Relaxed structures from a DFT study of SiHCl3 adsorbed on Co/Si-terminated CoSi(100)

They can include metastable forms and reference structures, such as a clean host or a free molecule. Learned potentials proposed many of the starting structures, and made any amorphous part.

A slab (Cl3Co48HSi49), relaxed in rev-vdW-DF2 with the first 48 atoms held:
101
Lattice="12.4992 0 0 -3.1248 9.3744 0 0 0 25" pbc="T T F"
Co 0 2.219 6
Co 6.25 2.219 6
Co 3.125 5.344 6
Co 9.374 5.344 6
Co 0 8.469 6
Co 6.25 8.469 6
Si 0.983 0 6.055
Si 7.232 0 6.055
Si 4.107 3.125 6.055
Si 10.357 3.125 6.055
Si 0.983 6.25 6.055
Si 7.232 6.25 6.055
Si 4.687 0.58 6.874
Si 10.937 0.58 6.874
Co 2.468 1.562 6.929
Co 8.718 1.562 6.929
Si 1.562 3.704 6.874
Si 7.812 3.704 6.874
Co -0.657 4.687 6.929
Co 5.593 4.687 6.929
Si -1.562 6.829 6.874
Si 4.687 6.829 6.874
Co 2.468 7.812 6.929
Co 8.718 7.812 6.929
Co 4.687 2.468 8.21
Co 10.937 2.468 8.21
Co 1.562 5.593 8.21
Co 7.812 5.593 8.21
Co -1.562 8.718 8.21
Co 4.687 8.718 8.21
Si 0.58 1.562 8.264
Si 6.829 1.562 8.264
Si 3.704 4.687 8.264
Si 9.954 4.687 8.264
Si 0.58 7.812 8.264
Si 6.829 7.812 8.264
Co 5.344 0 9.139
Co 11.594 0 9.139
Si 3.125 0.983 9.084
Si 9.374 0.983 9.084
Co 2.219 3.125 9.139
Co 8.469 3.125 9.139
Si 0 4.107 9.084
Si 6.25 4.107 9.084
Co -0.906 6.25 9.139
Co 5.344 6.25 9.139
Si 3.125 7.232 9.084
Si 9.374 7.232 9.084
Co 0.009 2.228 10.43
Co 6.265 2.212 10.426
Co 3.154 5.348 10.423
Co 9.389 5.343 10.426
Co 0.006 8.464 10.411
Co 6.265 8.459 10.426
Si 0.977 0.003 10.477
Si 7.237 0.002 10.496
Si 4.115 3.122 10.487
Si 10.356 3.134 10.506
Si 0.993 6.246 10.476
Si 7.238 6.242 10.5
Si 4.699 0.569 11.305
Si 10.937 0.57 11.307
Co 2.473 1.548 11.287
Co 8.729 1.532 11.314
Si 1.571 3.697 11.299
Si 7.825 3.688 11.306
Co 5.619 4.647 11.316
Co -0.652 4.694 11.347
Si -1.559 6.818 11.324
Si 4.715 6.812 11.299
Co 2.478 7.815 11.336
Co 8.736 7.786 11.316
Co 4.715 2.44 12.604
Co 10.973 2.488 12.62
Co 1.633 5.603 12.575
Co 7.877 5.604 12.622
Co 4.728 8.718 12.612
Co -1.525 8.761 12.587
Si 0.584 7.784 12.708
Si 0.595 1.556 12.838
Si 3.748 4.643 12.846
Si 6.838 1.501 12.895
Si 10.007 4.679 12.915
Si 6.86 7.79 12.854
Si 3.152 0.954 13.436
Co 2.206 3.079 13.415
Co 8.451 3.061 13.405
Co 5.356 6.176 13.403
Co 8.462 9.32 13.419
Si 9.46 0.938 13.475
Si 6.35 4.039 13.466
Si 0.1 4.075 13.475
Co -0.852 6.219 13.523
Si 3.247 7.129 13.452
Si 9.479 7.209 13.472
Co 2.192 9.214 13.604
H 5.827 0.447 14.898
Si 1.457 8.528 15.559
Cl -0.115 6.883 15.653
Cl 3.499 0.565 16.669
Cl 2.79 7.693 16.922

A slab (Cl3Co48HSi49), relaxed in rev-vdW-DF2 with the first 48 atoms held:
101
Lattice="12.4992 0 0 -3.1248 9.3744 0 0 0 25" pbc="T T F"
Co 0 2.219 6
Co 6.25 2.219 6
Co 3.125 5.344 6
Co 9.374 5.344 6
Co 0 8.469 6
Co 6.25 8.469 6
Si 0.983 0 6.055
Si 7.232 0 6.055
Si 4.107 3.125 6.055
Si 10.357 3.125 6.055
Si 0.983 6.25 6.055
Si 7.232 6.25 6.055
Si 4.687 0.58 6.874
Si 10.937 0.58 6.874
Co 2.468 1.562 6.929
Co 8.718 1.562 6.929
Si 1.562 3.704 6.874
Si 7.812 3.704 6.874
Co -0.657 4.687 6.929
Co 5.593 4.687 6.929
Si -1.562 6.829 6.874
Si 4.687 6.829 6.874
Co 2.468 7.812 6.929
Co 8.718 7.812 6.929
Co 4.687 2.468 8.21
Co 10.937 2.468 8.21
Co 1.562 5.593 8.21
Co 7.812 5.593 8.21
Co -1.562 8.718 8.21
Co 4.687 8.718 8.21
Si 0.58 1.562 8.264
Si 6.829 1.562 8.264
Si 3.704 4.687 8.264
Si 9.954 4.687 8.264
Si 0.58 7.812 8.264
Si 6.829 7.812 8.264
Co 5.344 0 9.139
Co 11.594 0 9.139
Si 3.125 0.983 9.084
Si 9.374 0.983 9.084
Co 2.219 3.125 9.139
Co 8.469 3.125 9.139
Si 0 4.107 9.084
Si 6.25 4.107 9.084
Co -0.906 6.25 9.139
Co 5.344 6.25 9.139
Si 3.125 7.232 9.084
Si 9.374 7.232 9.084
Co 0.01 2.227 10.431
Co 6.261 2.209 10.425
Co 3.153 5.347 10.419
Co 9.387 5.341 10.424
Co 0.016 8.469 10.421
Co 6.268 8.457 10.422
Si 0.982 0.002 10.479
Si 4.112 3.123 10.484
Si 10.357 3.13 10.503
Si 7.236 6.242 10.499
Si 0.993 6.255 10.482
Si 4.112 9.369 10.49
Si 4.695 0.566 11.32
Si 10.94 0.567 11.305
Co 2.475 1.546 11.294
Co 8.734 1.529 11.305
Si 1.575 3.699 11.294
Si 7.823 3.691 11.301
Co -0.651 4.689 11.34
Co 5.613 4.654 11.312
Si -1.551 6.817 11.32
Si 4.704 6.816 11.303
Co 2.477 7.823 11.341
Co 8.738 7.785 11.31
Co 4.706 2.446 12.597
Co 10.972 2.482 12.62
Co 1.63 5.609 12.578
Co 7.87 5.604 12.623
Co 4.728 8.723 12.603
Co -1.515 8.755 12.588
Si 0.6 1.547 12.839
Si 6.826 1.506 12.817
Si 3.743 4.654 12.846
Si 0.608 7.796 12.773
Si 6.856 7.789 12.845
Si 9.994 4.665 12.894
Co 2.206 3.081 13.409
Co 8.443 3.05 13.399
Co 5.349 6.183 13.408
Co 8.466 9.314 13.414
Si 9.462 0.927 13.468
Si 3.153 0.957 13.465
Si 6.337 4.039 13.46
Si 0.101 4.061 13.457
Co -0.864 6.189 13.502
Si 3.231 7.145 13.478
Si 9.478 7.203 13.454
Co 2.175 9.239 13.698
Cl -0.241 6.714 15.628
Cl 6.184 0.773 15.654
Si 1.294 8.512 15.669
Cl 2.994 0.453 16.51
H 2.015 7.826 16.769

A slab (Cl3Co48HSi49), relaxed in rev-vdW-DF2 with the first 48 atoms held:
101
Lattice="12.4992 0 0 -3.1248 9.3744 0 0 0 25" pbc="T T F"
Co 0 2.219 6
Co 6.25 2.219 6
Co 3.125 5.344 6
Co 9.374 5.344 6
Co 0 8.469 6
Co 6.25 8.469 6
Si 0.983 0 6.055
Si 7.232 0 6.055
Si 4.107 3.125 6.055
Si 10.357 3.125 6.055
Si 0.983 6.25 6.055
Si 7.232 6.25 6.055
Si 4.687 0.58 6.874
Si 10.937 0.58 6.874
Co 2.468 1.562 6.929
Co 8.718 1.562 6.929
Si 1.562 3.704 6.874
Si 7.812 3.704 6.874
Co -0.657 4.687 6.929
Co 5.593 4.687 6.929
Si -1.562 6.829 6.874
Si 4.687 6.829 6.874
Co 2.468 7.812 6.929
Co 8.718 7.812 6.929
Co 4.687 2.468 8.21
Co 10.937 2.468 8.21
Co 1.562 5.593 8.21
Co 7.812 5.593 8.21
Co -1.562 8.718 8.21
Co 4.687 8.718 8.21
Si 0.58 1.562 8.264
Si 6.829 1.562 8.264
Si 3.704 4.687 8.264
Si 9.954 4.687 8.264
Si 0.58 7.812 8.264
Si 6.829 7.812 8.264
Co 5.344 0 9.139
Co 11.594 0 9.139
Si 3.125 0.983 9.084
Si 9.374 0.983 9.084
Co 2.219 3.125 9.139
Co 8.469 3.125 9.139
Si 0 4.107 9.084
Si 6.25 4.107 9.084
Co -0.906 6.25 9.139
Co 5.344 6.25 9.139
Si 3.125 7.232 9.084
Si 9.374 7.232 9.084
Co 0.018 2.221 10.434
Co 6.262 2.215 10.426
Co 3.143 5.337 10.422
Co 9.381 5.338 10.423
Co 0.013 8.481 10.432
Co 6.261 8.459 10.43
Si 0.99 0.004 10.5
Si 7.232 -0.001 10.492
Si 4.116 3.123 10.49
Si 10.354 3.12 10.489
Si 7.233 6.241 10.499
Si 0.986 6.268 10.467
Si 4.692 0.576 11.313
Si 10.945 0.553 11.304
Co 8.735 1.531 11.313
Si 1.593 3.7 11.29
Si 7.821 3.692 11.307
Co -0.68 4.707 11.315
Co 5.622 4.659 11.312
Si -1.55 6.826 11.304
Si 4.692 6.816 11.301
Co 2.48 7.794 11.297
Co 8.739 7.779 11.312
Co 2.474 1.567 11.361
Co 4.726 2.494 12.617
Co 10.968 2.454 12.606
Co 1.588 5.611 12.555
Co 7.875 5.615 12.64
Co -1.521 8.689 12.626
Co 4.72 8.732 12.609
Si 3.716 4.659 12.813
Si 6.836 7.789 12.84
Si 0.618 1.489 12.851
Si 6.852 1.541 12.851
Si 9.982 4.656 12.862
Si 0.613 7.783 12.851
Si 0.046 3.971 13.319
Co 8.458 3.066 13.409
Co 5.316 6.188 13.411
Co 2.197 9.323 13.413
Co 8.46 9.295 13.428
Si 9.455 0.924 13.477
Si 3.214 0.954 13.509
Co 2.162 3.086 13.52
Si 6.342 4.064 13.476
Si 3.202 7.182 13.452
Si 9.45 7.177 13.466
Co -0.803 6.089 13.612
H -1.391 6.61 14.901
Si 0.13 5.563 15.547
Cl 1.809 3.952 15.689
Cl 1.16 7.079 16.531
Cl -1.104 4.702 16.979
